Relaxed structures: Ba3Zn2P4

Films of Ba3Zn2P4 with (010) faces were cut to different thicknesses. Each has the bulk's composition, and bare surfaces. Indices refer to the conventional cell of the ordered crystal (C2/m). The in-plane lattice was held at the bulk's, and all atoms relaxed.

Ba3Zn2P4 (C2/m), relaxed in r2SCAN+D3(BJ)-ATM:
{"group": "C2/m", "cell": {"a": 16.498, "b": 4.342, "c": 7.001, "beta": 113.77}, "sites": [["Ba", "2a", 0, 0, 0], ["Ba", "4i", 0.1449, 0, 0.5779], ["P", "4i", 0.0127, 0.5, 0.6696], ["P", "4i", 0.2058, 0, 0.1546], ["Zn", "4i", 0.1701, 0.5, 0.9585]]}

The (010) surface of Ba3Zn2P4 (C2/m), 4.3 Å film, relaxed in r2SCAN:
18
Lattice="15.168 0.0084 0 -0.1627 7.0409 0 0 0 15.154" pbc="T T F"
Ba 10.184 0.664 6.23
Ba 7.503 3.525 6.21
Ba 4.822 6.386 6.23
P 4.238 3.2 6.473
P 10.768 3.85 6.473
Zn 2.367 1.773 7.013
Zn 12.639 5.277 7.013
P 0.14 2.472 7.392
P 14.865 4.578 7.392
P 7.363 1.053 7.762
P 7.643 5.996 7.762
Zn 5.136 1.752 8.141
Zn 9.869 5.297 8.141
P 3.265 0.325 8.681
P 11.74 6.724 8.681
Ba 0 0 8.944
Ba 12.487 2.869 8.924
Ba 2.518 4.18 8.924

The (010) surface of Ba3Zn2P4 (C2/m), 4.3 Å film, relaxed in PBEsol:
18
Lattice="14.9467 0.0003 0 -0.164 6.9331 0 0 0 15.154" pbc="T T F"
Ba 7.391 3.467 6.229
Ba 10.018 0.624 6.268
Ba 4.765 6.31 6.268
P 4.184 3.15 6.464
P 10.599 3.783 6.464
Zn 2.328 1.712 6.981
Zn 12.455 5.222 6.981
P 0.114 2.415 7.333
P 14.669 4.518 7.333
P 7.278 1.051 7.821
P 7.505 5.882 7.821
Zn 5.064 1.755 8.173
Zn 9.719 5.178 8.173
P 3.207 0.316 8.69
P 11.576 6.617 8.69
Ba 0 0 8.925
Ba 12.321 2.843 8.886
Ba 2.462 4.09 8.886

The (010) surface of Ba3Zn2P4 (C2/m), 4.3 Å film, relaxed in r2SCAN+D3(BJ)-ATM:
18
Lattice="15.1032 0.0034 0 -0.1643 6.9997 0 0 0 15.154" pbc="T T F"
Ba 10.15 0.646 6.231
Ba 7.469 3.502 6.181
Ba 4.789 6.357 6.231
P 4.214 3.169 6.454
P 10.725 3.834 6.454
Zn 2.344 1.749 7.009
Zn 12.595 5.254 7.009
P 0.122 2.448 7.375
P 14.817 4.555 7.375
P 7.348 1.054 7.779
P 7.591 5.949 7.779
Zn 5.125 1.752 8.145
Zn 9.814 5.251 8.145
P 3.255 0.332 8.7
P 11.684 6.671 8.7
Ba 12.422 2.859 8.923
Ba 2.517 4.144 8.923
Ba 0 0 8.973

The (010) surface of Ba3Zn2P4 (C2/m), 6.5 Å film, relaxed in r2SCAN:
27
Lattice="15.168 0.0084 0 -0.1627 7.0409 0 0 0 17.308" pbc="T T F"
P 4.431 3.197 6.429
Ba 7.503 3.525 6.358
P 10.575 3.853 6.429
Ba 9.835 0.162 6.589
Ba 5.17 6.887 6.589
Zn 2.488 2.014 6.844
P 0.165 2.503 6.834
P 14.84 4.547 6.834
Zn 12.517 5.035 6.844
Ba 0 0 8.654
P 3.169 0.509 8.654
P 7.402 1.394 8.654
Zn 5.143 2.53 8.654
Ba 12.692 2.572 8.654
Ba 2.314 4.477 8.654
Zn 9.862 4.52 8.654
P 7.603 5.655 8.654
P 11.836 6.54 8.654
Zn 2.488 2.014 10.464
P 0.165 2.503 10.474
P 14.84 4.547 10.474
Zn 12.517 5.035 10.464
Ba 9.835 0.162 10.719
Ba 5.17 6.887 10.719
P 4.431 3.197 10.879
Ba 7.503 3.525 10.95
P 10.575 3.853 10.879

The (010) surface of Ba3Zn2P4 (C2/m), 6.5 Å film, relaxed in PBEsol:
27
Lattice="14.9467 0.0003 0 -0.164 6.9331 0 0 0 17.308" pbc="T T F"
P 4.383 3.071 6.426
P 10.4 3.862 6.426
Ba 7.391 3.467 6.463
Ba 9.683 0.174 6.561
Ba 5.099 6.759 6.561
Zn 2.43 1.921 6.837
Zn 12.353 5.013 6.837
P 0.13 2.443 6.881
P 14.653 4.49 6.881
Ba 0 0 8.654
P 3.158 0.472 8.654
P 7.329 1.242 8.654
Zn 5.034 2.375 8.654
Ba 12.459 2.572 8.654
Ba 2.323 4.361 8.654
Zn 9.748 4.559 8.654
P 7.453 5.691 8.654
P 11.625 6.462 8.654
P 0.13 2.443 10.427
P 14.653 4.49 10.427
Zn 2.43 1.921 10.471
Zn 12.353 5.013 10.471
Ba 9.683 0.174 10.747
Ba 5.099 6.759 10.747
Ba 7.391 3.467 10.845
P 4.383 3.071 10.882
P 10.4 3.862 10.882

The (010) surface of Ba3Zn2P4 (C2/m), 6.5 Å film, relaxed in r2SCAN+D3(BJ)-ATM:
27
Lattice="15.1032 0.0034 0 -0.1643 6.9997 0 0 0 17.308" pbc="T T F"
P 4.408 3.181 6.43
Ba 7.469 3.502 6.36
P 10.531 3.822 6.43
Ba 9.795 0.173 6.585
Ba 5.143 6.83 6.585
Zn 2.471 1.993 6.837
P 0.154 2.481 6.823
P 14.785 4.522 6.823
Zn 12.467 5.01 6.837
Ba 0 0 8.654
P 3.161 0.506 8.654
P 7.379 1.381 8.654
Zn 5.123 2.507 8.654
Ba 12.634 2.559 8.654
Ba 2.305 4.444 8.654
Zn 9.816 4.496 8.654
P 7.56 5.622 8.654
P 11.778 6.497 8.654
Zn 2.471 1.993 10.471
P 0.154 2.481 10.485
P 14.785 4.522 10.485
Zn 12.467 5.01 10.471
Ba 9.795 0.173 10.723
Ba 5.143 6.83 10.723
P 4.408 3.181 10.878
Ba 7.469 3.502 10.948
P 10.531 3.822 10.878

The (010) surface of Ba3Zn2P4 (C2/m), 8.6 Å film, relaxed in r2SCAN:
36
Lattice="15.168 0.0084 0 -0.1627 7.0409 0 0 0 19.462" pbc="T T F"
Ba 7.503 3.525 6.433
Ba 10.121 0.344 6.462
P 4.393 3.191 6.48
P 10.613 3.858 6.48
Ba 4.885 6.705 6.462
Zn 2.39 2.007 6.685
P 0.118 2.452 6.676
P 14.887 4.598 6.676
Zn 12.615 5.042 6.685
P 7.339 1.092 8.283
P 7.666 5.957 8.283
Ba 0 0 8.476
P 3.092 0.429 8.617
Zn 4.894 2.18 8.605
Zn 10.112 4.869 8.605
P 11.913 6.621 8.617
Ba 12.993 2.917 8.863
Ba 2.012 4.132 8.863
Ba 9.678 0.616 10.599
Ba 5.328 6.434 10.599
P 4.41 3.096 10.845
P 10.595 3.953 10.845
Zn 2.609 1.345 10.857
Zn 12.396 5.705 10.857
Ba 7.503 3.525 10.986
P 0.164 2.433 11.179
P 14.842 4.617 11.179
P 7.384 1.073 12.786
Zn 5.113 1.518 12.777
Zn 9.893 5.532 12.777
P 7.621 5.976 12.786
Ba 0 0 13.029
P 3.11 0.334 12.982
Ba 12.55 3.189 13
Ba 2.455 3.86 13
P 11.895 6.716 12.982

The (010) surface of Ba3Zn2P4 (C2/m), 8.6 Å film, relaxed in PBEsol:
36
Lattice="14.9467 0.0003 0 -0.164 6.9331 0 0 0 19.462" pbc="T T F"
Ba 9.932 0.327 6.512
P 4.344 3.114 6.493
Ba 7.391 3.467 6.479
P 10.439 3.82 6.493
Ba 4.85 6.607 6.512
Zn 2.352 1.92 6.713
P 0.092 2.399 6.718
P 14.691 4.534 6.718
Zn 12.431 5.014 6.713
P 7.24 1.091 8.354
P 7.542 5.843 8.354
Ba 0 0 8.524
P 3.055 0.417 8.624
Zn 4.867 2.138 8.622
Zn 9.916 4.795 8.622
P 11.727 6.516 8.624
Ba 12.765 2.879 8.845
Ba 2.018 4.054 8.845
Ba 9.573 0.587 10.617
Ba 5.21 6.346 10.617
Zn 2.524 1.328 10.84
P 4.336 3.05 10.838
P 10.447 3.884 10.838
Zn 12.259 5.605 10.84
Ba 7.391 3.467 10.938
P 0.151 2.376 11.108
P 14.632 4.557 11.108
P 7.3 1.067 12.744
Zn 5.04 1.547 12.749
Zn 9.743 5.386 12.749
P 7.483 5.866 12.744
Ba 12.406 3.14 12.95
Ba 2.377 3.793 12.95
Ba 0 0 12.983
P 3.048 0.353 12.969
P 11.735 6.58 12.969

The (010) surface of Ba3Zn2P4 (C2/m), 8.6 Å film, relaxed in r2SCAN+D3(BJ)-ATM:
36
Lattice="15.1032 0.0034 0 -0.1643 6.9997 0 0 0 19.462" pbc="T T F"
Ba 7.469 3.502 6.423
Ba 10.079 0.352 6.465
P 4.368 3.177 6.487
P 10.571 3.826 6.487
Ba 4.86 6.651 6.465
Zn 2.374 1.98 6.698
P 0.108 2.431 6.681
P 14.831 4.572 6.681
Zn 12.565 5.023 6.698
P 7.311 1.09 8.294
P 7.628 5.913 8.294
Ba 0 0 8.498
P 3.082 0.421 8.621
Zn 4.885 2.164 8.606
Zn 10.054 4.839 8.606
P 11.857 6.582 8.621
Ba 12.93 2.892 8.862
Ba 2.009 4.111 8.862
Ba 9.643 0.613 10.6
Ba 5.296 6.39 10.6
P 4.387 3.08 10.84
P 10.552 3.923 10.84
Zn 2.584 1.338 10.856
Zn 12.355 5.665 10.856
Ba 7.469 3.502 10.964
P 0.159 2.412 11.168
P 14.78 4.591 11.168
P 7.362 1.071 12.781
Zn 5.095 1.521 12.764
Zn 9.844 5.482 12.764
P 7.577 5.932 12.781
Ba 0 0 13.039
P 3.101 0.325 12.975
Ba 12.493 3.153 12.997
Ba 2.446 3.85 12.997
P 11.838 6.679 12.975
